Relaxed structures from a DFT study of these cases:
- an O vacancy with added N near the interface of amorphous HfO2 on amorphous InGa3Zn2O8
- an O vacancy near the interface of amorphous HfO2 on amorphous InGa3Zn2O8

They can include metastable forms and reference structures, such as a clean host or a free molecule. Learned potentials proposed many of the starting structures, and made any amorphous part.

A periodic cell (Ga30Hf40In10NO159Zn20, charge +3, net moment 2 μB), relaxed in r2SCAN:
260
Lattice="11 0 0 0 11 0 0 0 25.96" pbc="T T T"
Ga 0.89 4.788 0.264
O 0.66 1.289 0.386
Ga 1.869 9.298 0.573
O 4.575 5.687 0.677
O 0.7 7.896 0.727
O 4.344 10.969 0.652
O 3.538 8.434 0.897
Zn 4.807 1.871 1.026
O 10.292 5.776 0.951
In 9.742 2.427 1.11
O 7.7 9.937 1.318
Zn 7.302 0.836 1.739
O 1.883 5.486 1.711
O 7.24 5.871 1.68
Zn 7.139 7.959 1.814
In 9.8 9.841 1.86
O 1.035 10.31 1.916
Ga 1.427 1.288 2.134
O 6.26 2.613 2.142
Zn 5.798 4.569 2.134
Ga 4.555 9.771 2.11
O 3.186 2.017 2.179
Ga 0.541 6.764 2.282
O 9.144 7.796 2.295
O 0.614 3.046 2.352
O 9.334 0.861 2.483
Ga 8.932 5.569 2.545
In 3.494 6.782 2.483
O 8.89 3.698 2.558
Zn 2.718 3.833 2.725
O 5.278 8.076 2.85
O 5.799 0.059 3.01
O 1.725 7.869 3.153
O 4.304 4.949 3.376
O 3.357 10.165 3.453
O 10.619 5.782 3.562
Zn 4.075 1 3.721
Zn 7.582 2.825 3.67
Ga 1.517 9.674 3.732
Ga 0.242 4.07 3.886
O 1.193 0.766 4.03
O 10.328 9.669 4.018
O 8.179 6.087 4.256
In 10.107 0.831 4.521
In 9.096 7.966 4.482
Ga 6.778 10.681 4.509
O 1.974 4.278 4.561
Ga 5.48 7.922 4.714
O 7.14 8.911 4.682
O 8.037 1.037 4.946
O 3.489 6.946 4.886
O 10.288 2.992 5.029
O 6.61 3.595 5.096
Ga 3.522 5.098 5.18
O 3.728 1.964 5.282
Ga 7.224 5.229 5.531
O 1.653 9.39 5.602
O 5.904 6.473 5.721
O 5.932 0.263 6.038
In 1.925 1.258 6.003
Ga 2.789 8.091 6.132
Zn 5.09 2.922 6.181
O 4.604 8.749 6.358
O 9.749 7.956 6.462
O 10.835 0.401 6.566
Zn 0.005 9.404 6.638
Ga 7.501 1.171 6.793
Ga 10.502 3.437 6.795
O 4.117 4.564 6.866
Ga 4.757 10.435 7.149
O 1.131 2.725 7.284
O 10.551 5.191 7.294
O 7.922 5.273 7.272
O 3.055 0.088 7.439
Zn 5.704 7.3 7.408
O 6.351 2.388 7.607
O 9.15 2.371 7.599
Ga 9.147 6.653 7.603
O 2.057 7.527 7.734
O 8.345 10.844 7.852
Zn 0.972 5.951 8.214
Ga 9.981 0.689 8.28
O 7.401 7.723 8.308
In 7.757 3.67 8.64
O 0.363 9.948 8.674
O 5.756 10.484 8.697
Ga 4.265 4.745 8.779
O 4.606 6.71 8.903
Ga 7.459 9.517 8.889
Ga 2.189 10.419 8.922
Zn 1.881 2.689 8.962
Zn 5.478 1.595 9.207
O 3.843 2.962 9.211
O 10.198 6.946 9.203
Ga 2.884 7.486 9.454
O 2.422 5.591 9.593
O 3.453 9.261 9.637
O 6.093 4.671 9.734
Ga 10.708 8.71 9.924
O 1.932 0.85 10.014
O 7.223 2.102 10.108
O 8.982 9.39 10.134
O 9.953 1.199 10.168
In 6.365 6.763 10.2
O 8.893 4.227 10.442
O 1.296 7.953 10.639
O 6.45 8.958 10.575
O 1.307 3.278 10.725
Ga 9.561 5.954 10.691
Ga 4.87 10.018 10.683
O 4.861 0.846 10.883
Zn 0.522 0.446 11.248
Ga 8.338 1.125 11.153
In 3.283 2.109 11.25
Ga 1.941 4.991 11.343
O 8.179 6.94 11.296
Zn 6.928 3.601 11.355
O 0.054 5.423 11.635
In 10.414 3.244 11.689
Ga 8.012 8.865 11.687
O 3.574 4.129 11.816
O 5.092 6.775 11.895
O 0.019 9.685 12.011
O 7.989 10.742 12.289
O 4.496 9.552 12.435
Ga 0.996 8.115 12.528
Ga 4.787 5.185 12.63
O 10.722 1.461 12.844
O 7.865 2.209 12.779
O 2.03 6.413 12.843
O 2.516 0.998 12.873
O 6.304 4.247 13.078
Zn 5.614 8.187 13.165
O 1.103 3.712 13.393
O 9.439 4.462 13.427
O 7.496 8.483 13.421
Zn 3.238 10.321 13.54
Zn 10.185 10.568 13.477
O 10.51 7.38 13.568
Hf 0.205 5.464 13.849
Hf 7.342 0.574 14.129
O 1.967 8.719 14.086
Hf 1.355 1.934 14.185
Hf 7.883 3.731 14.339
O 4.086 5.269 14.364
Zn 8.906 7.828 14.486
Hf 3.069 7.026 14.655
O 5.649 1.885 14.865
O 8.91 10.598 14.928
O 4.886 7.874 14.962
O 0.476 0.101 15.098
O 6.089 10.398 15.249
O 8.338 2.013 15.308
O 3.007 2.505 15.332
Hf 4.792 3.677 15.334
O 1.587 5.814 15.373
O 3.104 10.617 15.481
O 6.586 4.579 15.805
O 10.334 5.327 15.874
N 9.168 4.669 16.033
O 0.432 2.48 16.057
Hf 9.893 1.057 16.198
O 7.963 7.616 16.184
Hf 1.435 9.606 16.164
Hf 4.703 0.531 16.273
Hf 6.157 8.677 16.382
O 2.602 7.729 16.611
O 10.854 8.102 16.584
Hf 2.154 2.838 17.221
O 4.285 3.68 17.216
Hf 0.851 6.439 17.152
O 8.882 4.484 17.306
O 4.776 9.695 17.539
O 10.139 10.452 17.489
Hf 6.97 5.699 17.584
O 5.47 7.135 17.601
O 6.065 1.143 17.673
O 3.482 1.406 17.846
Hf 9.11 8.522 17.769
O 7.415 9.614 17.906
O 9.498 1.895 17.993
O 1.807 4.654 17.973
O 2.044 10.008 17.961
Hf 3.661 8.058 18.423
O 1.047 1.826 18.656
O 8.272 6.825 18.664
Hf 5.307 2.727 18.819
O 10.779 5.704 18.806
Hf 10.318 3.575 18.924
O 6.292 4.489 18.872
O 1.662 7.461 18.954
Hf 10.196 0.428 19.287
Hf 2.745 0.355 19.437
Hf 6.59 10.992 19.357
O 10.161 8.394 19.492
O 3.782 6.293 19.636
O 7.024 2.007 19.881
O 8.862 4.385 19.95
O 4.724 0.888 20.017
Hf 1.76 5.596 19.971
O 3.447 9.369 20.035
O 8.512 10.734 20.133
O 0.845 10.748 20.268
O 4.33 3.436 20.436
O 0.743 3.894 20.404
Hf 9.453 6.36 20.368
O 9.939 2.068 20.524
Hf 0.884 8.72 20.599
O 6.253 9.735 20.982
O 2.457 1.621 21.121
O 0.389 6.719 21.237
Hf 7.75 3.224 21.32
Hf 4.635 5.299 21.311
O 8.172 7.605 21.312
Hf 0.634 2.222 21.616
O 6.621 4.873 21.745
O 2.606 5.511 21.795
Hf 4.442 9.019 21.9
Hf 8.203 9.543 21.859
O 5.325 7.148 21.98
O 10.369 9.394 21.951
Hf 4.285 1.992 22.066
O 2.33 8.363 22.082
O 9.078 5.404 22.267
O 6.289 2.152 22.503
O 4.254 10.937 22.515
O 4.26 3.961 22.935
Hf 7.279 6.572 22.885
O 8.746 2.737 23.006
O 0.507 0.876 23.245
O 0.529 3.433 23.16
Hf 1.663 6.715 23.153
O 7.306 8.595 23.484
O 8.77 10.673 23.503
Hf 10.757 10.096 23.81
Hf 9.668 4.36 23.928
O 3.218 1.68 24.026
O 0.353 8.139 23.964
O 4.338 8.884 24.007
Hf 7.146 2.141 24.433
O 5.876 5.911 24.404
O 3.173 6.34 24.384
O 0.352 5.732 24.522
O 6.116 0.233 24.634
O 8.627 6.36 24.566
Hf 3.96 10.822 24.579
Hf 1.313 2.158 24.704
Hf 4.185 4.437 24.873
O 1.949 10.225 24.947
O 8.062 3.855 25.122
Hf 7.551 9.919 25.168
O 5.45 2.937 25.393
Hf 10.227 7.304 25.435
Hf 4.719 7.417 25.368
O 10.706 3.447 25.535
O 2.367 3.789 25.512
O 9.669 9.35 25.542
Zn 7.256 5.46 25.794
O 8.242 1.186 25.875
O 6.405 8.297 25.927

A periodic cell (Ga30Hf40In10NO159Zn20, charge +3, net moment 2 μB), relaxed in r2SCAN:
260
Lattice="11 0 0 0 11 0 0 0 25.96" pbc="T T T"
Ga 0.912 4.806 0.223
O 0.663 1.292 0.373
Ga 1.858 9.318 0.562
O 4.565 5.699 0.701
O 4.322 10.967 0.653
O 0.654 7.949 0.764
O 10.305 5.795 0.942
O 3.515 8.439 0.9
Zn 4.792 1.869 1.011
In 9.751 2.43 1.099
O 7.711 9.934 1.319
Zn 7.303 0.833 1.732
O 1.874 5.478 1.701
O 7.221 5.863 1.702
Zn 7.121 7.956 1.806
In 9.798 9.816 1.851
O 1.036 10.322 1.928
Ga 1.417 1.276 2.128
O 6.246 2.611 2.143
Zn 5.754 4.564 2.094
Ga 4.532 9.765 2.105
O 3.174 2.005 2.178
Ga 0.534 6.753 2.276
O 9.099 7.774 2.331
O 0.602 3.022 2.364
O 9.339 0.854 2.474
Ga 8.919 5.587 2.55
In 3.488 6.762 2.464
O 8.903 3.706 2.561
Zn 2.677 3.818 2.714
O 5.258 8.068 2.855
O 5.788 0.05 2.992
O 1.722 7.854 3.156
O 4.272 4.912 3.376
O 3.353 10.158 3.471
Zn 7.564 2.853 3.648
O 10.61 5.777 3.561
Zn 4.066 0.997 3.715
Ga 1.513 9.661 3.732
Ga 0.192 4.052 3.878
O 1.173 0.757 4.048
O 10.299 9.653 4.012
O 8.183 6.054 4.297
In 10.081 0.805 4.508
In 9.065 7.954 4.498
Ga 6.753 10.663 4.494
O 1.925 4.244 4.568
Ga 5.455 7.898 4.713
O 7.108 8.897 4.699
O 8.014 1.006 4.942
O 3.475 6.909 4.875
O 10.251 2.968 5.03
O 6.624 3.56 5.127
Ga 3.48 5.062 5.159
O 3.696 1.995 5.254
Ga 7.207 5.207 5.56
O 1.609 9.346 5.593
O 5.889 6.457 5.727
O 5.869 0.269 5.994
In 1.888 1.329 5.984
Ga 2.748 8.048 6.101
Zn 5.065 2.918 6.17
O 4.556 8.729 6.337
O 9.704 7.936 6.483
O 10.801 0.37 6.562
Zn 10.986 9.362 6.652
Ga 7.441 1.173 6.769
Ga 10.403 3.429 6.797
O 4.075 4.548 6.847
Ga 4.702 10.426 7.104
O 1.033 2.715 7.303
O 7.878 5.232 7.311
O 10.473 5.18 7.291
O 3.001 0.096 7.381
Zn 5.626 7.275 7.408
O 6.279 2.353 7.613
O 9.054 2.357 7.587
Ga 9.071 6.646 7.63
O 1.99 7.476 7.683
O 8.275 10.816 7.808
Ga 9.908 0.664 8.214
Zn 0.905 5.922 8.183
O 7.354 7.692 8.273
O 5.708 10.439 8.643
In 7.643 3.644 8.708
O 0.32 9.888 8.676
Ga 4.214 4.725 8.756
O 4.508 6.708 8.888
Ga 7.393 9.482 8.852
Ga 2.135 10.417 8.859
Zn 1.778 2.706 8.987
Zn 5.424 1.574 9.208
O 3.749 2.951 9.197
O 10.126 6.93 9.239
Ga 2.796 7.458 9.412
O 3.38 9.239 9.539
O 5.975 4.673 9.641
O 2.319 5.543 9.558
O 1.897 0.84 9.969
Ga 10.643 8.702 9.982
O 9.901 1.114 10.064
O 8.882 9.415 10.134
O 7.116 2.109 10.154
In 6.301 6.705 10.178
O 8.791 4.212 10.48
O 6.359 8.888 10.513
O 1.273 7.865 10.603
Ga 4.791 9.949 10.617
O 1.136 3.262 10.729
Ga 9.476 5.919 10.711
O 4.766 0.765 10.813
Ga 8.293 1.019 11.024
Zn 0.473 0.368 11.126
In 3.256 2.096 11.214
Ga 1.791 4.978 11.305
O 8.107 6.942 11.267
Zn 7.129 3.496 11.658
Ga 7.886 8.887 11.676
In 10.31 3.075 11.792
O 3.372 4.096 11.827
O 10.874 5.327 11.75
O 5.095 6.645 11.891
O 10.96 9.587 11.861
O 7.661 10.784 12.228
O 4.366 9.383 12.324
O 8.423 2.225 12.532
Ga 1.026 8.085 12.495
Ga 4.738 5.03 12.556
O 10.935 1.228 12.774
O 1.951 6.343 12.813
O 2.719 1.081 12.936
Zn 5.57 8.114 13.114
O 6.011 3.862 13.15
O 7.452 8.416 13.396
O 0.63 3.602 13.531
O 10.542 7.474 13.538
Zn 3.353 10.35 13.513
Zn 10.264 10.406 13.465
Hf 0.13 5.544 13.887
O 9.026 5.24 14.015
O 2.039 8.717 14.022
Hf 7.385 0.759 14.082
Hf 1.392 1.852 14.189
Zn 8.675 7.255 14.235
O 4.087 5.298 14.31
Hf 3.098 7.007 14.612
O 8.916 10.733 14.799
O 5.687 1.822 14.912
O 4.898 7.903 14.941
O 0.485 10.953 15.025
O 2.971 2.788 15.237
Hf 4.873 3.671 15.19
O 6.242 10.409 15.215
O 8.457 2.155 15.29
O 1.541 5.894 15.352
O 3.154 10.749 15.423
Hf 8.288 4.113 15.507
O 6.495 4.821 15.916
O 10.503 4.393 16.026
O 0.619 2.173 16.107
Hf 1.566 9.591 16.109
Hf 9.952 0.961 16.16
N 10.211 5.621 16.17
O 8.034 7.609 16.152
Hf 4.836 0.472 16.305
Hf 6.259 8.644 16.304
O 2.708 7.741 16.585
O 10.994 8.191 16.644
Hf 2.257 2.874 17.204
O 4.449 3.623 17.16
Hf 0.984 6.538 17.213
O 8.476 4.366 17.477
O 4.879 9.725 17.503
O 10.095 10.456 17.504
O 5.501 7.216 17.629
O 6.154 1.177 17.688
Hf 9.153 8.488 17.734
O 3.556 1.42 17.808
O 9.582 1.932 17.919
O 1.943 4.72 17.948
Hf 6.885 5.699 17.881
O 7.473 9.598 17.889
O 2.146 10.006 17.923
Hf 3.726 8.116 18.424
O 1.172 1.789 18.694
O 8.249 6.875 18.735
O 10.775 5.718 18.765
Hf 5.282 2.712 18.851
Hf 10.115 3.676 18.89
O 1.713 7.489 18.978
Hf 10.225 0.488 19.26
O 6.041 4.646 19.267
Hf 6.631 10.98 19.326
Hf 2.728 0.403 19.402
O 10.191 8.362 19.5
O 3.821 6.355 19.607
O 7.03 2.048 19.863
O 4.736 0.907 19.998
Hf 1.806 5.577 19.965
O 3.487 9.398 20.039
O 8.806 4.482 20.066
O 8.54 10.767 20.124
O 0.84 10.726 20.218
O 0.698 3.922 20.336
O 4.169 3.381 20.418
Hf 9.497 6.433 20.417
O 9.894 2.122 20.488
Hf 0.916 8.732 20.591
O 6.276 9.743 20.958
O 2.426 1.563 21.18
Hf 4.752 5.264 21.159
O 0.445 6.715 21.234
O 8.175 7.634 21.336
Hf 7.739 3.192 21.353
Hf 0.624 2.283 21.569
O 2.693 5.529 21.754
O 6.673 4.853 21.867
O 5.357 7.128 21.949
Hf 4.47 9.008 21.886
Hf 8.213 9.573 21.853
O 10.381 9.398 21.95
Hf 4.266 1.982 22.058
O 2.359 8.373 22.077
O 9.15 5.514 22.338
O 6.299 2.126 22.507
O 4.292 10.927 22.518
O 4.306 3.951 22.895
Hf 7.285 6.594 22.91
O 8.769 2.747 23.019
O 0.544 3.462 23.137
Hf 1.702 6.713 23.113
O 0.481 0.907 23.225
O 7.282 8.634 23.482
O 8.775 10.69 23.503
Hf 10.771 10.113 23.796
Hf 9.682 4.376 23.928
O 3.226 1.676 24.023
O 0.397 8.151 23.957
O 4.336 8.875 24.006
Hf 7.147 2.156 24.444
O 5.87 5.926 24.431
O 3.177 6.333 24.388
O 0.373 5.746 24.509
O 8.606 6.411 24.621
Hf 3.971 10.817 24.567
O 6.12 0.248 24.664
Hf 1.316 2.156 24.68
Hf 4.198 4.443 24.807
O 1.944 10.244 24.939
O 8.068 3.875 25.12
Hf 7.555 9.921 25.16
O 5.455 2.952 25.401
Hf 10.252 7.314 25.405
Hf 4.709 7.418 25.374
O 10.723 3.458 25.53
O 2.381 3.795 25.479
O 9.674 9.359 25.53
Zn 7.261 5.47 25.811
O 8.246 1.21 25.887
O 6.386 8.318 25.938

A periodic cell (Ga30Hf40In10NO159Zn20, charge +2, net moment 1 μB), relaxed in r2SCAN:
260
Lattice="11 0 0 0 11 0 0 0 25.96" pbc="T T T"
Ga 0.92 4.824 0.204
O 0.664 1.304 0.361
Ga 1.861 9.33 0.552
O 4.331 10.977 0.648
O 4.573 5.716 0.716
O 0.644 7.973 0.769
O 10.308 5.811 0.942
O 3.517 8.449 0.899
Zn 4.799 1.878 0.999
In 9.758 2.437 1.087
O 7.713 9.951 1.32
Zn 7.306 0.848 1.72
O 1.875 5.485 1.692
O 7.226 5.865 1.698
Zn 7.122 7.963 1.8
In 9.801 9.823 1.841
O 1.044 10.333 1.924
Ga 1.42 1.28 2.117
O 6.251 2.618 2.139
Zn 5.754 4.572 2.088
Ga 4.533 9.773 2.098
O 3.178 2.01 2.172
Ga 0.539 6.758 2.269
O 9.092 7.783 2.329
O 0.608 3.022 2.366
O 9.349 0.863 2.468
Ga 8.925 5.595 2.541
In 3.494 6.765 2.457
O 8.914 3.712 2.555
Zn 2.672 3.822 2.707
O 5.261 8.074 2.855
O 5.787 0.058 2.986
O 1.728 7.856 3.151
O 4.271 4.909 3.374
O 3.357 10.162 3.468
Zn 7.572 2.859 3.641
O 10.614 5.784 3.558
Zn 4.067 1.003 3.71
Ga 1.517 9.664 3.728
Ga 0.189 4.055 3.875
O 1.178 0.756 4.047
O 10.304 9.654 4.002
O 8.186 6.056 4.29
In 10.085 0.805 4.504
In 9.068 7.957 4.494
Ga 6.756 10.665 4.482
O 1.922 4.247 4.563
Ga 5.457 7.901 4.712
O 7.112 8.899 4.696
O 8.018 1.005 4.934
O 3.474 6.906 4.873
O 10.249 2.969 5.028
O 6.62 3.563 5.114
Ga 3.477 5.06 5.156
O 3.695 1.991 5.255
Ga 7.21 5.207 5.552
O 1.61 9.338 5.589
O 5.893 6.457 5.722
O 5.867 0.267 5.98
In 1.891 1.312 5.987
Ga 2.747 8.04 6.104
Zn 5.066 2.919 6.168
O 4.557 8.724 6.332
O 9.708 7.928 6.477
O 10.805 0.36 6.56
Zn 10.992 9.351 6.661
Ga 7.442 1.163 6.763
Ga 10.407 3.425 6.798
O 4.073 4.546 6.844
Ga 4.708 10.421 7.098
O 1.036 2.702 7.299
O 7.889 5.222 7.296
O 10.485 5.176 7.286
O 3.002 0.079 7.382
Zn 5.624 7.263 7.409
O 6.282 2.345 7.601
O 9.057 2.35 7.581
Ga 9.075 6.639 7.628
O 1.992 7.466 7.686
O 8.281 10.805 7.791
Ga 9.907 0.659 8.209
Zn 0.905 5.91 8.209
O 7.357 7.683 8.26
O 5.72 10.436 8.626
In 7.636 3.639 8.7
O 0.328 9.864 8.674
Ga 4.202 4.712 8.76
Ga 7.392 9.473 8.843
O 4.507 6.705 8.886
Ga 2.142 10.395 8.864
Zn 1.795 2.68 8.979
Zn 5.426 1.564 9.204
O 3.758 2.926 9.184
O 10.127 6.917 9.238
Ga 2.798 7.442 9.42
O 5.967 4.67 9.615
O 2.33 5.519 9.561
O 3.388 9.224 9.55
O 1.894 0.813 9.975
Ga 10.642 8.685 9.987
O 9.906 1.099 10.057
O 7.114 2.102 10.146
O 8.875 9.41 10.119
In 6.301 6.692 10.177
O 8.777 4.21 10.453
O 6.355 8.877 10.501
O 1.277 7.834 10.598
Ga 4.79 9.931 10.643
O 1.164 3.237 10.716
Ga 9.476 5.903 10.718
O 4.764 0.746 10.801
Ga 8.295 1.022 11.023
Zn 0.469 0.325 11.129
In 3.256 2.069 11.225
Ga 1.8 4.954 11.329
O 8.109 6.94 11.254
Zn 7.158 3.499 11.665
O 10.861 5.276 11.742
Ga 7.88 8.883 11.666
In 10.339 3.044 11.772
O 3.4 4.073 11.806
O 10.942 9.533 11.84
O 5.113 6.629 11.898
O 7.644 10.785 12.213
O 4.393 9.371 12.35
O 8.459 2.233 12.507
Ga 1.014 8.018 12.502
Ga 4.747 5.014 12.561
O 10.941 1.185 12.773
O 1.969 6.303 12.801
O 2.754 1.024 12.945
O 6.026 3.849 13.145
Zn 5.581 8.085 13.141
O 7.462 8.421 13.392
Zn 10.241 10.341 13.45
O 0.707 3.557 13.468
O 10.55 7.427 13.559
Zn 3.326 10.276 13.551
Hf 0.116 5.467 13.925
O 8.988 5.278 14.027
O 2.036 8.671 14.01
Hf 7.344 0.706 14.095
Hf 1.416 1.802 14.178
Zn 8.669 7.247 14.245
O 4.105 5.293 14.312
Hf 3.096 6.995 14.627
O 8.878 10.663 14.785
O 5.628 1.791 14.891
O 4.897 7.9 14.963
O 0.45 10.819 14.97
O 2.946 2.819 15.238
Hf 4.898 3.671 15.198
O 6.192 10.401 15.228
O 8.418 2.08 15.27
O 1.532 5.895 15.347
Hf 8.364 4.057 15.492
O 3.103 10.67 15.463
N 10.489 4.38 15.752
O 6.525 4.77 15.956
Hf 9.948 0.897 16.118
O 0.664 1.98 16.077
O 8.004 7.558 16.18
Hf 1.485 9.522 16.156
Hf 4.764 0.482 16.3
Hf 6.26 8.65 16.338
O 2.699 7.715 16.61
O 10.944 7.993 16.652
O 0.204 4.312 16.883
O 4.435 3.615 17.145
Hf 2.194 2.97 17.197
Hf 1.026 6.374 17.25
O 8.589 4.462 17.443
O 10.188 10.4 17.471
O 5.505 7.225 17.641
O 4.892 9.756 17.57
O 6.099 1.198 17.665
Hf 9.179 8.454 17.743
O 3.465 1.448 17.772
Hf 6.93 5.714 17.842
O 9.555 1.895 17.869
O 7.507 9.623 17.852
O 2.091 10.007 17.942
O 2.234 4.822 18.139
Hf 3.721 8.127 18.444
O 1.116 1.914 18.714
Hf 5.262 2.744 18.833
Hf 10.151 3.685 18.815
O 10.805 5.77 18.838
O 8.268 6.895 18.763
O 1.727 7.484 18.995
Hf 10.182 0.49 19.234
O 6.063 4.652 19.221
Hf 6.591 10.977 19.278
Hf 2.696 0.443 19.384
O 10.207 8.403 19.512
O 3.894 6.491 19.722
O 7.012 2.046 19.833
O 4.702 0.929 19.97
O 8.828 4.495 20.047
Hf 1.832 5.606 20.028
O 3.417 9.444 20.052
O 8.506 10.772 20.096
O 0.811 10.784 20.213
O 4.196 3.419 20.434
O 0.68 3.972 20.375
Hf 9.523 6.43 20.432
O 9.871 2.121 20.465
Hf 0.947 8.766 20.562
O 6.253 9.74 20.923
O 2.427 1.596 21.169
Hf 4.787 5.296 21.177
Hf 7.763 3.198 21.296
O 0.461 6.775 21.279
O 8.189 7.652 21.344
Hf 0.61 2.294 21.529
O 2.727 5.557 21.808
Hf 8.206 9.591 21.832
O 6.705 4.873 21.851
Hf 4.458 9.018 21.876
O 10.374 9.435 21.943
Hf 4.274 2 22.044
O 5.383 7.149 22.012
O 2.365 8.415 22.1
O 9.175 5.54 22.348
O 6.306 2.133 22.485
O 4.3 10.938 22.509
O 4.333 3.962 22.907
Hf 7.299 6.617 22.913
O 8.771 2.763 22.988
O 0.535 3.458 23.129
Hf 1.708 6.76 23.125
O 0.487 0.918 23.213
O 7.293 8.659 23.481
O 8.762 10.719 23.492
Hf 10.754 10.139 23.777
Hf 9.697 4.375 23.907
O 3.232 1.691 24.012
O 0.392 8.183 23.967
O 4.344 8.893 24.006
Hf 7.153 2.169 24.414
O 5.876 5.931 24.446
O 3.177 6.352 24.416
O 0.377 5.768 24.507
O 8.602 6.435 24.631
Hf 3.977 10.833 24.557
O 6.122 0.27 24.658
Hf 1.32 2.167 24.662
Hf 4.206 4.457 24.807
O 1.96 10.264 24.939
O 8.08 3.881 25.1
Hf 7.557 9.94 25.154
O 5.466 2.965 25.398
Hf 10.248 7.332 25.401
Hf 4.717 7.432 25.367
O 10.731 3.475 25.527
O 2.387 3.805 25.471
O 9.664 9.379 25.527
Zn 7.272 5.466 25.807
O 8.25 1.226 25.876
O 6.391 8.336 25.938
